Relaxed structures from a DFT study of these cases:
- the reaction Hf* + F* + CF3COOH(g) → Hf(CF3COO)* + HF(g) at a top Hf atom (originally bonded to already come out onto the surface, 6.3 Å from its site, and has 6 F) on fluorinated monoclinic HfO2(-111), with 18.3 F per nm²
- the reaction Hf(CF3COO)* + 3 F* → Hf vacancy + HfF3(CF3COO)(g) at a top Hf atom (originally bonded to already come out onto the surface, 6.3 Å from its site, and has 6 F) on fluorinated monoclinic HfO2(-111), with 18.3 F per nm²
- the reaction Hf* + 4 F* → Hf vacancy + HfF4(g) at a top Hf atom (originally bonded to already come out onto the surface, 6.3 Å from its site, and has 6 F) on fluorinated monoclinic HfO2(-111), with 18.3 F per nm²
- the reaction Hf* + 4 F* + CF3COOH(g) → Hf vacancy + HfF3(CF3COO)(g) + HF(g) at a top Hf atom (originally bonded to already come out onto the surface, 6.3 Å from its site, and has 6 F) on fluorinated monoclinic HfO2(-111), with 18.3 F per nm²
- a top Hf atom (originally bonded to already come out onto the surface, 6.3 Å from its site, and has 6 F) carrying 1 CF3COO (the surface has 1 F fewer) on fluorinated monoclinic HfO2(-111), with 18.3 F per nm²

They can include metastable forms and reference structures, such as a clean host or a free molecule. Learned potentials proposed many of the starting structures, and made any amorphous part.

A slab (C2F50Hf36O50), relaxed in r2SCAN+rVV10 with the first 48 atoms held:
138
Lattice="11.8704 0 0 -4.9449 11.0328 0 0 0 30" pbc="T T F"
F 9.338 1.95 6.002
F 3.736 5.632 6
F -1.868 9.308 6
F 6.496 1.331 6.55
F 0.893 5.012 6.549
F 7.156 8.689 6.55
F 2.478 2.904 6.79
F 8.741 6.584 6.793
F 3.136 10.257 6.793
F -0.059 2.375 6.91
F 6.208 6.051 6.912
F 0.603 9.726 6.913
F 7.902 3.656 7.112
F 2.297 7.333 7.113
F -3.308 11.009 7.113
F 10.588 0.273 7.436
F 4.982 3.952 7.436
F -0.624 7.63 7.437
O 4.238 0.622 7.831
Hf 9.644 2.478 7.787
O -1.368 4.301 7.831
Hf 4.039 6.155 7.787
O 4.898 7.978 7.832
Hf -1.566 9.832 7.787
Hf 6.326 0.195 8.047
Hf 0.721 3.875 8.045
Hf 6.986 7.552 8.046
Hf 3.796 2.488 8.232
Hf -1.809 6.166 8.234
Hf 4.457 9.844 8.233
F 8.348 0.873 8.5
F 2.743 4.551 8.499
F -2.862 8.229 8.502
Hf 0.484 0.349 8.714
Hf 6.749 4.027 8.713
Hf 1.143 7.705 8.713
F 1.806 2.053 8.871
O 5.873 2.157 8.941
F 8.072 5.729 8.873
O 0.267 5.835 8.941
F 2.467 9.407 8.875
O 6.533 9.512 8.942
O -0.677 2.062 9.205
O 5.588 5.74 9.205
O -0.017 9.419 9.206
O 8.494 3.226 9.455
O 2.889 6.904 9.455
O -2.716 10.583 9.456
O 3.81 2.92 10.165
O -1.793 6.602 10.169
O 4.465 10.282 10.192
O 6.586 0.158 10.474
O 1.029 3.865 10.469
O 7.261 7.584 10.495
O 0.226 0.248 10.818
O 6.459 3.95 10.801
O 0.88 7.613 10.818
Hf 5.527 1.957 11.068
Hf -0.087 5.635 11.07
Hf 6.131 9.352 11.126
O -1.364 4.082 11.185
O 4.196 0.411 11.255
Hf -0.298 2.306 11.272
Hf 5.981 6.002 11.311
O 4.857 7.786 11.272
Hf 0.371 9.667 11.296
O 9.654 1.688 11.536
Hf 8.52 3.471 11.498
Hf 2.926 7.143 11.519
Hf -2.672 10.82 11.503
O 4.046 5.354 11.584
O -1.588 9.034 11.562
Hf 2.757 3.794 11.709
Hf -2.872 7.456 11.712
Hf 8.345 0.162 11.776
O 1.743 1.852 12.031
O 7.999 5.541 11.974
O 2.427 9.207 12.023
O 7.269 1.92 12.159
O 1.644 5.559 12.317
O -3.974 9.262 12.389
O 4.414 2.768 12.64
O -1.159 6.505 12.614
O 5.124 10.267 12.704
O -0.324 2.443 13.376
O 6.071 6.376 13.368
O 0.412 10.001 13.356
O 9.148 3.929 13.467
O 2.606 0.015 13.632
O 3.285 7.345 13.617
F 6.373 3.838 13.813
O 2.41 3.618 13.87
O -3.181 7.258 13.891
F 0.833 7.415 13.885
O 2.996 10.982 13.976
Hf 1.491 1.78 14.101
Hf 7.761 5.393 14.109
Hf 2.16 9.106 14.09
F 0.185 0.037 14.328
F -0.036 4.859 14.324
F 5.692 1.277 14.471
Hf 4.52 3.286 14.538
Hf -1.113 6.922 14.541
F 6.209 8.736 14.538
Hf -3.54 9.252 14.635
Hf 1.997 5.598 14.733
Hf 5.017 10.701 14.702
Hf -1.463 3.329 14.899
O 4.088 5.159 14.932
O -1.504 8.808 14.898
Hf -0.701 10.662 15.024
O 9.431 1.594 15.061
Hf 4.903 7.02 15.057
F 3.32 1.795 15.329
F 3.921 9.073 15.32
F -2.232 5.465 15.461
F 8.053 3.683 15.562
Hf 7.457 1.66 15.685
F 0.364 2.372 15.699
F 6.655 5.894 15.717
F 0.947 9.382 15.68
F 2.746 7.043 15.934
F 0.225 6.531 15.987
F -2.708 10.663 15.968
F 5.776 2.908 16.175
F 1.854 4.485 16.266
F 8.026 8.314 16.254
F 5.824 10.592 16.435
F 7.687 0.018 16.593
F 4.86 0.333 16.707
F 5.149 7.451 16.879
O 10.192 3.349 17.029
O 8.292 2.26 17.561
C 9.322 2.923 17.827
C 9.557 3.294 19.311
F 9.359 4.613 19.444
F -1.061 3.011 19.661
F 8.722 2.651 20.112

A slab (C2F50Hf36O50), relaxed in r2SCAN+rVV10 with the first 48 atoms held:
138
Lattice="11.8704 0 0 -4.9449 11.0328 0 0 0 30" pbc="T T F"
F 9.338 1.95 6.002
F 3.736 5.632 6
F -1.868 9.308 6
F 6.496 1.331 6.55
F 0.893 5.012 6.549
F 7.156 8.689 6.55
F 2.478 2.904 6.79
F 8.741 6.584 6.793
F 3.136 10.257 6.793
F -0.059 2.375 6.91
F 6.208 6.051 6.912
F 0.603 9.726 6.913
F 7.902 3.656 7.112
F 2.297 7.333 7.113
F -3.308 11.009 7.113
F 10.588 0.273 7.436
F 4.982 3.952 7.436
F -0.624 7.63 7.437
O 4.238 0.622 7.831
Hf 9.644 2.478 7.787
O -1.368 4.301 7.831
Hf 4.039 6.155 7.787
O 4.898 7.978 7.832
Hf -1.566 9.832 7.787
Hf 6.326 0.195 8.047
Hf 0.721 3.875 8.045
Hf 6.986 7.552 8.046
Hf 3.796 2.488 8.232
Hf -1.809 6.166 8.234
Hf 4.457 9.844 8.233
F 8.348 0.873 8.5
F 2.743 4.551 8.499
F -2.862 8.229 8.502
Hf 0.484 0.349 8.714
Hf 6.749 4.027 8.713
Hf 1.143 7.705 8.713
F 1.806 2.053 8.871
O 5.873 2.157 8.941
F 8.072 5.729 8.873
O 0.267 5.835 8.941
F 2.467 9.407 8.875
O 6.533 9.512 8.942
O -0.677 2.062 9.205
O 5.588 5.74 9.205
O -0.017 9.419 9.206
O 8.494 3.226 9.455
O 2.889 6.904 9.455
O -2.716 10.583 9.456
O 3.808 2.935 10.186
O -1.802 6.586 10.154
O 4.471 10.27 10.177
O 6.593 0.23 10.502
O 0.99 3.82 10.46
O 7.279 7.566 10.467
O 0.224 0.247 10.826
O 6.476 3.921 10.822
O 0.855 7.621 10.798
Hf 5.49 1.988 11.108
Hf -0.07 5.634 11.053
Hf 6.146 9.325 11.104
O 4.883 7.765 11.216
O 4.193 0.432 11.276
Hf -0.301 2.304 11.298
O -1.381 4.085 11.262
Hf 5.983 5.994 11.303
Hf 0.368 9.666 11.298
O 9.624 1.687 11.513
Hf 8.544 3.481 11.512
Hf 2.925 7.145 11.521
O -1.601 9.036 11.526
Hf -2.675 10.812 11.493
O 4.075 5.351 11.595
Hf 8.352 0.118 11.728
Hf 2.732 3.827 11.742
Hf -2.862 7.451 11.685
O 1.765 1.847 12.029
O 8.017 5.529 11.993
O 2.396 9.21 11.952
O 1.678 5.573 12.141
O 7.25 1.919 12.371
O -3.996 9.223 12.383
O -1.159 6.533 12.567
O 4.372 2.849 12.696
O 5.119 10.231 12.665
O 0.375 9.912 13.345
O -0.26 2.518 13.405
O 6.078 6.342 13.379
O 8.985 3.791 13.584
O 3.464 7.577 13.554
O -2.358 10.955 13.612
O 2.98 10.929 13.839
F 6.408 3.777 13.917
O -3.149 7.242 13.875
F 0.872 7.39 13.877
Hf 1.492 1.664 14.089
O 2.268 3.586 14.069
Hf 7.791 5.428 14.132
Hf 2.122 9.053 14.073
F -0.015 4.952 14.171
F 5.519 1.193 14.332
F -4.825 10.972 14.317
Hf -1.05 6.903 14.493
O 9.548 1.539 14.593
Hf 4.422 3.272 14.634
F 6.114 8.756 14.64
Hf -3.541 9.206 14.607
Hf 4.94 10.628 14.644
Hf 7.518 1.94 14.656
O -1.506 8.765 14.945
O 3.976 5.131 14.954
Hf 4.811 6.941 14.982
Hf -1.355 3.246 15.054
Hf -0.714 10.622 15.078
F 3.287 1.694 15.329
F -2.193 5.433 15.413
Hf 1.753 5.128 15.495
F 3.743 9.199 15.49
F 0.428 1.978 15.726
F 6.641 5.801 15.717
F 1 9.465 15.708
F 8.307 3.462 15.82
F 2.602 6.914 15.869
F -2.812 10.629 15.933
F 5.805 2.86 16.011
F 0.205 6.559 16.075
F 7.549 0.819 16.21
F 7.966 8.271 16.223
F 0.049 4.188 16.357
O 10.45 0.081 16.619
F 4.595 0.151 16.846
F 2.544 4.054 16.836
F 5.024 7.412 16.807
O 10.209 2.291 17.005
C 10.243 1.096 17.349
C 10.054 0.803 18.856
F 4.472 10.684 19.032
F 11.267 0.721 19.419
F 9.372 1.776 19.448

A slab (C2F50Hf36O50), relaxed in r2SCAN+rVV10 with the first 48 atoms held:
138
Lattice="11.8704 0 0 -4.9449 11.0328 0 0 0 30" pbc="T T F"
F 9.338 1.95 6.002
F 3.736 5.632 6
F -1.868 9.308 6
F 6.496 1.331 6.55
F 0.893 5.012 6.549
F 7.156 8.689 6.55
F 2.478 2.904 6.79
F 8.741 6.584 6.793
F 3.136 10.257 6.793
F -0.059 2.375 6.91
F 6.208 6.051 6.912
F 0.603 9.726 6.913
F 7.902 3.656 7.112
F 2.297 7.333 7.113
F -3.308 11.009 7.113
F 10.588 0.273 7.436
F 4.982 3.952 7.436
F -0.624 7.63 7.437
O 4.238 0.622 7.831
Hf 9.644 2.478 7.787
O -1.368 4.301 7.831
Hf 4.039 6.155 7.787
O 4.898 7.978 7.832
Hf -1.566 9.832 7.787
Hf 6.326 0.195 8.047
Hf 0.721 3.875 8.045
Hf 6.986 7.552 8.046
Hf 3.796 2.488 8.232
Hf -1.809 6.166 8.234
Hf 4.457 9.844 8.233
F 8.348 0.873 8.5
F 2.743 4.551 8.499
F -2.862 8.229 8.502
Hf 0.484 0.349 8.714
Hf 6.749 4.027 8.713
Hf 1.143 7.705 8.713
F 1.806 2.053 8.871
O 5.873 2.157 8.941
F 8.072 5.729 8.873
O 0.267 5.835 8.941
F 2.467 9.407 8.875
O 6.533 9.512 8.942
O -0.677 2.062 9.205
O 5.588 5.74 9.205
O -0.017 9.419 9.206
O 8.494 3.226 9.455
O 2.889 6.904 9.455
O -2.716 10.583 9.456
O 3.814 2.922 10.152
O -1.791 6.619 10.165
O 4.46 10.282 10.217
O 6.601 0.142 10.5
O 1.028 3.872 10.46
O 7.26 7.606 10.514
O 0.225 0.251 10.821
O 6.461 3.948 10.793
O 0.884 7.615 10.817
Hf 5.54 1.956 11.069
O -1.369 4.077 11.14
Hf -0.113 5.643 11.082
Hf 6.123 9.371 11.163
O 4.208 0.41 11.257
Hf -0.296 2.309 11.268
Hf 5.991 6.01 11.292
O 4.852 7.795 11.261
Hf 0.383 9.662 11.3
Hf 8.528 3.464 11.488
Hf 2.929 7.151 11.5
Hf -2.664 10.83 11.5
O 9.667 1.677 11.565
O 4.046 5.36 11.582
O -1.576 9.046 11.563
Hf 2.759 3.793 11.676
Hf -2.857 7.468 11.726
Hf 8.351 0.146 11.837
O 8.007 5.543 11.945
O 1.745 1.859 12.025
O 2.421 9.175 12.088
O 7.285 1.919 12.158
O 1.633 5.555 12.329
O -3.953 9.298 12.406
O 4.389 2.786 12.589
O -1.182 6.481 12.621
O 5.105 10.261 12.784
O 6.111 6.442 13.328
O -0.271 2.548 13.368
O 9.19 3.959 13.427
O 0.429 10.019 13.371
O 2.636 0.069 13.648
O 3.296 7.277 13.599
F 6.323 3.953 13.669
O 2.44 3.626 13.876
O -3.207 7.281 13.9
F 0.764 7.384 13.928
Hf 1.5 1.822 14.102
Hf 7.783 5.38 14.066
O 2.92 10.932 14.051
Hf 2.149 9.01 14.174
F 0.206 0.089 14.347
F 5.686 1.41 14.251
Hf 4.541 3.325 14.486
F -0.049 4.978 14.477
Hf 2.053 5.633 14.6
Hf -1.196 6.944 14.606
F 6.29 8.751 14.595
Hf -3.493 9.315 14.641
O -1.481 8.887 14.734
Hf 5.003 10.706 14.829
Hf -1.477 3.337 14.89
O 4.091 5.208 14.934
O 9.456 1.6 14.961
Hf 4.985 7.025 14.979
Hf -0.614 10.714 14.959
F 3.411 1.794 15.349
F 3.99 8.967 15.263
F 7.966 3.533 15.413
F -2.357 5.418 15.448
Hf 7.395 1.527 15.677
F 0.382 2.421 15.707
F 6.696 5.908 15.684
F 0.862 9.362 15.717
F 2.384 7.265 15.785
F -2.5 10.666 16.028
F 5.75 2.982 16.094
F 1.804 4.698 16.238
F -0.246 6.793 16.266
F -3.694 8.345 16.266
F 5.652 0.541 16.426
F 6.004 10.562 16.459
F 3.344 10.975 16.477
F 4.999 7.275 16.855
O 10.077 3.316 17.017
O 8.168 2.232 17.523
C 9.192 2.903 17.801
C 9.4 3.288 19.285
F 9.354 4.62 19.391
F -1.275 2.865 19.693
F 8.463 2.76 20.061

A slab (C2F50Hf36O50), relaxed in r2SCAN+rVV10 with the first 48 atoms held:
138
Lattice="11.8704 0 0 -4.9449 11.0328 0 0 0 30" pbc="T T F"
F 9.338 1.95 6.002
F 3.736 5.632 6
F -1.868 9.308 6
F 6.496 1.331 6.55
F 0.893 5.012 6.549
F 7.156 8.689 6.55
F 2.478 2.904 6.79
F 8.741 6.584 6.793
F 3.136 10.257 6.793
F -0.059 2.375 6.91
F 6.208 6.051 6.912
F 0.603 9.726 6.913
F 7.902 3.656 7.112
F 2.297 7.333 7.113
F -3.308 11.009 7.113
F 10.588 0.273 7.436
F 4.982 3.952 7.436
F -0.624 7.63 7.437
O 4.238 0.622 7.831
Hf 9.644 2.478 7.787
O -1.368 4.301 7.831
Hf 4.039 6.155 7.787
O 4.898 7.978 7.832
Hf -1.566 9.832 7.787
Hf 6.326 0.195 8.047
Hf 0.721 3.875 8.045
Hf 6.986 7.552 8.046
Hf 3.796 2.488 8.232
Hf -1.809 6.166 8.234
Hf 4.457 9.844 8.233
F 8.348 0.873 8.5
F 2.743 4.551 8.499
F -2.862 8.229 8.502
Hf 0.484 0.349 8.714
Hf 6.749 4.027 8.713
Hf 1.143 7.705 8.713
F 1.806 2.053 8.871
O 5.873 2.157 8.941
F 8.072 5.729 8.873
O 0.267 5.835 8.941
F 2.467 9.407 8.875
O 6.533 9.512 8.942
O -0.677 2.062 9.205
O 5.588 5.74 9.205
O -0.017 9.419 9.206
O 8.494 3.226 9.455
O 2.889 6.904 9.455
O -2.716 10.583 9.456
O 3.814 2.928 10.169
O -1.779 6.624 10.17
O 4.478 10.282 10.172
O 6.607 0.185 10.476
O 1.01 3.888 10.488
O 7.258 7.567 10.49
O 0.219 0.269 10.813
O 6.473 3.931 10.811
O 0.885 7.606 10.782
Hf 5.514 1.95 11.074
Hf -0.11 5.654 11.105
Hf 6.162 9.338 11.095
O 4.196 0.415 11.193
O -1.403 4.086 11.198
Hf -0.29 2.325 11.284
Hf 5.969 6.004 11.292
O 4.852 7.788 11.282
Hf 0.369 9.657 11.334
Hf 8.528 3.458 11.492
Hf 2.909 7.161 11.519
Hf -2.676 10.849 11.509
O 9.655 1.684 11.564
O 4.031 5.375 11.574
O -1.562 9.044 11.603
Hf 8.344 0.131 11.728
Hf 2.755 3.807 11.712
Hf -2.851 7.494 11.716
O 8.035 5.526 11.949
O 1.75 1.872 12.017
O 2.444 9.217 12.01
O 7.254 1.897 12.301
O 1.641 5.59 12.349
O -3.959 9.293 12.326
O 4.452 2.818 12.626
O 5.099 10.225 12.641
O -1.268 6.379 12.659
O 6.072 6.358 13.327
F 0.515 7.884 13.266
O 0.467 10.245 13.329
O -0.209 2.742 13.354
O 2.652 0.097 13.601
O 8.912 3.661 13.592
O 3.182 7.354 13.704
F 0.159 0.163 13.914
O 2.448 3.639 13.874
F 6.496 3.79 13.856
O -3.173 7.376 13.858
O 3.06 11.011 13.894
Hf 7.802 5.498 14
Hf 1.51 1.81 14.112
Hf 2.065 9.149 14.084
F 6.205 8.66 14.316
F 5.603 1.339 14.435
F 0.07 5.091 14.493
Hf 4.554 3.271 14.55
Hf -1.008 7.055 14.559
Hf 5.102 10.658 14.578
Hf 2.207 5.617 14.685
Hf -3.625 9.33 14.716
Hf 7.643 1.976 14.765
O 4.235 5.156 14.811
O 9.737 1.541 14.916
O -1.519 8.929 14.935
Hf -1.352 3.406 14.963
Hf -0.726 10.774 15.038
F -2.289 5.449 15.104
Hf 4.994 7.046 15.114
F 1.009 7.239 15.339
F 3.901 9.147 15.334
F 3.293 1.871 15.38
F 0.358 2.319 15.72
F 6.722 5.845 15.67
F 1.04 9.725 15.704
F -2.915 10.862 15.875
F 5.95 3.029 16.001
F 8.535 3.403 15.975
F 6.441 10.318 16.012
F 3.219 6.823 16.143
F 8.125 8.229 16.241
F 7.551 0.878 16.304
F 1.88 4.631 16.292
O -0.882 6.527 16.698
F 4.478 0.246 16.846
F 5.526 7.721 16.791
O -0.936 4.278 16.858
C -0.862 5.445 17.324
C -0.713 5.513 18.863
F 0.441 4.941 19.213
F -0.729 6.764 19.298
F -1.717 4.84 19.432

A slab (C2F50Hf36O50), relaxed in r2SCAN+rVV10 with the first 48 atoms held:
138
Lattice="11.8704 0 0 -4.9449 11.0328 0 0 0 30" pbc="T T F"
F 9.338 1.95 6.002
F 3.736 5.632 6
F -1.868 9.308 6
F 6.496 1.331 6.55
F 0.893 5.012 6.549
F 7.156 8.689 6.55
F 2.478 2.904 6.79
F 8.741 6.584 6.793
F 3.136 10.257 6.793
F -0.059 2.375 6.91
F 6.208 6.051 6.912
F 0.603 9.726 6.913
F 7.902 3.656 7.112
F 2.297 7.333 7.113
F -3.308 11.009 7.113
F 10.588 0.273 7.436
F 4.982 3.952 7.436
F -0.624 7.63 7.437
O 4.238 0.622 7.831
Hf 9.644 2.478 7.787
O -1.368 4.301 7.831
Hf 4.039 6.155 7.787
O 4.898 7.978 7.832
Hf -1.566 9.832 7.787
Hf 6.326 0.195 8.047
Hf 0.721 3.875 8.045
Hf 6.986 7.552 8.046
Hf 3.796 2.488 8.232
Hf -1.809 6.166 8.234
Hf 4.457 9.844 8.233
F 8.348 0.873 8.5
F 2.743 4.551 8.499
F -2.862 8.229 8.502
Hf 0.484 0.349 8.714
Hf 6.749 4.027 8.713
Hf 1.143 7.705 8.713
F 1.806 2.053 8.871
O 5.873 2.157 8.941
F 8.072 5.729 8.873
O 0.267 5.835 8.941
F 2.467 9.407 8.875
O 6.533 9.512 8.942
O -0.677 2.062 9.205
O 5.588 5.74 9.205
O -0.017 9.419 9.206
O 8.494 3.226 9.455
O 2.889 6.904 9.455
O -2.716 10.583 9.456
O 3.797 2.93 10.177
O -1.799 6.561 10.18
O 4.483 10.303 10.165
O 6.6 0.227 10.48
O 0.996 3.856 10.501
O 7.277 7.553 10.48
O 0.209 0.25 10.804
O 6.476 3.939 10.819
O 0.875 7.62 10.812
Hf 5.476 1.989 11.108
Hf -0.082 5.654 11.11
Hf 6.154 9.325 11.1
O 4.193 0.416 11.223
Hf -0.294 2.303 11.244
O 4.869 7.773 11.187
O -1.374 4.09 11.34
Hf 5.986 5.994 11.291
Hf 0.366 9.684 11.294
Hf 8.522 3.519 11.536
Hf 2.923 7.149 11.49
Hf -2.675 10.814 11.494
O 9.641 1.707 11.58
O 4.051 5.361 11.573
O -1.573 9.035 11.552
Hf 8.361 0.138 11.704
Hf -2.862 7.451 11.74
Hf 2.747 3.799 11.778
O 1.718 1.82 12.045
O 2.408 9.254 11.956
O 8.003 5.546 12.053
O 7.233 1.917 12.345
O 1.675 5.6 12.297
O -3.97 9.245 12.336
O -1.13 6.565 12.635
O 5.099 10.198 12.648
O 4.36 2.772 12.657
F -0.277 2.424 13.348
O 6.024 6.414 13.354
O 0.473 10.057 13.36
O 3.428 7.611 13.5
O 8.684 3.692 13.598
O -2.252 10.979 13.594
O 8.057 0.035 13.901
O 2.269 3.575 13.946
F 6.207 3.893 13.94
O -3.205 7.277 13.868
F 0.934 7.449 14.034
Hf 1.476 1.569 14.134
Hf 2.197 9.207 14.055
F -0.047 4.961 14.286
Hf 7.717 5.401 14.259
O -4.737 11.029 14.286
F 5.628 1.439 14.576
Hf 7.778 2.123 14.551
Hf 4.336 3.314 14.65
Hf -1.136 6.837 14.601
F 6.177 8.723 14.642
Hf -3.516 9.283 14.597
Hf 5.175 10.749 14.618
O 3.934 5.258 14.692
Hf 4.804 7.049 14.818
Hf 1.829 5.476 14.928
O -1.428 8.78 14.928
Hf -0.67 10.66 15.09
O 9.655 1.605 15.155
F 3.242 1.692 15.321
F 3.966 9.197 15.435
F -2.478 5.632 15.514
F 1.147 9.613 15.72
F 7.69 3.76 15.799
F 6.427 6.124 15.787
F 0.564 2.126 15.891
F 2.865 7.044 15.912
F -2.73 10.663 15.937
F 0.248 6.484 16.091
F 8.005 8.383 16.249
F 5.087 3.34 16.403
O 7.255 1.227 16.487
F 1.971 4.398 16.463
F 5.777 10.886 16.611
F 4.551 0.112 16.893
Hf 10.726 2.001 17.056
F -1.234 3.883 17.056
C 7.722 1.328 17.637
O 8.871 1.741 17.938
F -0.18 1.596 18.618
F 1.62 10.603 18.68
C 6.834 0.871 18.824
F 5.707 1.566 18.851
F 7.475 1.045 19.977

A slab (C2F50Hf36O50), relaxed in r2SCAN+rVV10 with the first 48 atoms held:
138
Lattice="11.8704 0 0 -4.9449 11.0328 0 0 0 30" pbc="T T F"
F 9.338 1.95 6.002
F 3.736 5.632 6
F -1.868 9.308 6
F 6.496 1.331 6.55
F 0.893 5.012 6.549
F 7.156 8.689 6.55
F 2.478 2.904 6.79
F 8.741 6.584 6.793
F 3.136 10.257 6.793
F -0.059 2.375 6.91
F 6.208 6.051 6.912
F 0.603 9.726 6.913
F 7.902 3.656 7.112
F 2.297 7.333 7.113
F -3.308 11.009 7.113
F 10.588 0.273 7.436
F 4.982 3.952 7.436
F -0.624 7.63 7.437
O 4.238 0.622 7.831
Hf 9.644 2.478 7.787
O -1.368 4.301 7.831
Hf 4.039 6.155 7.787
O 4.898 7.978 7.832
Hf -1.566 9.832 7.787
Hf 6.326 0.195 8.047
Hf 0.721 3.875 8.045
Hf 6.986 7.552 8.046
Hf 3.796 2.488 8.232
Hf -1.809 6.166 8.234
Hf 4.457 9.844 8.233
F 8.348 0.873 8.5
F 2.743 4.551 8.499
F -2.862 8.229 8.502
Hf 0.484 0.349 8.714
Hf 6.749 4.027 8.713
Hf 1.143 7.705 8.713
F 1.806 2.053 8.871
O 5.873 2.157 8.941
F 8.072 5.729 8.873
O 0.267 5.835 8.941
F 2.467 9.407 8.875
O 6.533 9.512 8.942
O -0.677 2.062 9.205
O 5.588 5.74 9.205
O -0.017 9.419 9.206
O 8.494 3.226 9.455
O 2.889 6.904 9.455
O -2.716 10.583 9.456
O 3.785 2.899 10.197
O -1.783 6.589 10.166
O 4.48 10.298 10.162
O 6.589 0.216 10.495
O 1.012 3.847 10.527
O 7.272 7.557 10.461
O 0.221 0.271 10.793
O 6.476 3.933 10.822
O 0.872 7.613 10.817
Hf 5.465 2.002 11.13
Hf -0.073 5.649 11.112
Hf 6.142 9.317 11.068
Hf -0.288 2.305 11.242
O 4.871 7.767 11.185
O 4.197 0.415 11.307
O -1.378 4.089 11.284
Hf 5.974 5.992 11.302
Hf 0.389 9.668 11.302
Hf 8.539 3.508 11.518
Hf 2.932 7.143 11.52
Hf -2.671 10.831 11.477
O 9.65 1.694 11.58
O 4.04 5.348 11.554
O -1.574 9.051 11.58
Hf 8.355 0.115 11.718
Hf -2.861 7.457 11.695
Hf 2.772 3.797 11.831
O 8.022 5.556 11.989
O 2.436 9.223 11.97
O 1.756 1.8 12.09
O 7.227 1.906 12.333
O 1.664 5.591 12.32
O -3.979 9.285 12.276
O -1.188 6.532 12.613
O 5.122 10.171 12.631
O 4.437 2.827 12.725
F -0.213 2.591 13.324
O 5.987 6.314 13.347
O 0.499 9.993 13.347
O 3.428 7.516 13.527
O 8.686 3.681 13.57
O -2.329 10.933 13.749
O -3.25 7.338 13.85
F 0.822 7.47 13.942
O 3.116 11.03 13.861
O 2.309 3.627 13.98
Hf 7.66 5.38 14.12
Hf 2.23 9.103 14.101
Hf 1.451 1.686 14.173
O 0.195 0.086 14.276
F -0.074 5.002 14.296
Hf -3.522 9.323 14.438
Hf 7.667 2.136 14.461
O 6.388 3.765 14.468
F 9.748 1.654 14.616
Hf -1.206 6.853 14.576
Hf 5.191 10.712 14.578
F 5.665 1.308 14.67
F 6.252 8.736 14.653
Hf 4.445 3.374 14.788
Hf 1.802 5.566 14.894
O -1.514 8.82 14.939
O 3.915 5.279 15.005
Hf 4.836 7.052 15.049
Hf -0.596 10.647 15.005
F 3.285 1.62 15.246
F 9.354 5.576 15.432
F 3.986 9.207 15.356
F 6.699 6.203 15.724
F 2.54 7.301 15.745
F 1.157 9.707 15.732
O 0.645 2.117 16.052
F 8.418 3.166 16.146
F 0.119 6.578 16.073
F 7.69 0.947 16.273
F -3.752 9.619 16.305
F 1.735 4.552 16.487
F 10.221 0.166 16.573
F 4.9 3.05 16.612
F 4.893 7.403 16.91
F -0.923 10.78 16.862
C 0.311 2.271 17.244
Hf 9.054 1.744 17.625
O -0.859 2.449 17.65
F 2.608 2.147 17.85
C 1.388 2.193 18.356
F 8.737 0.349 18.836
F 8.471 3.065 18.82
F 1.158 1.071 19.049
F 1.277 3.235 19.17
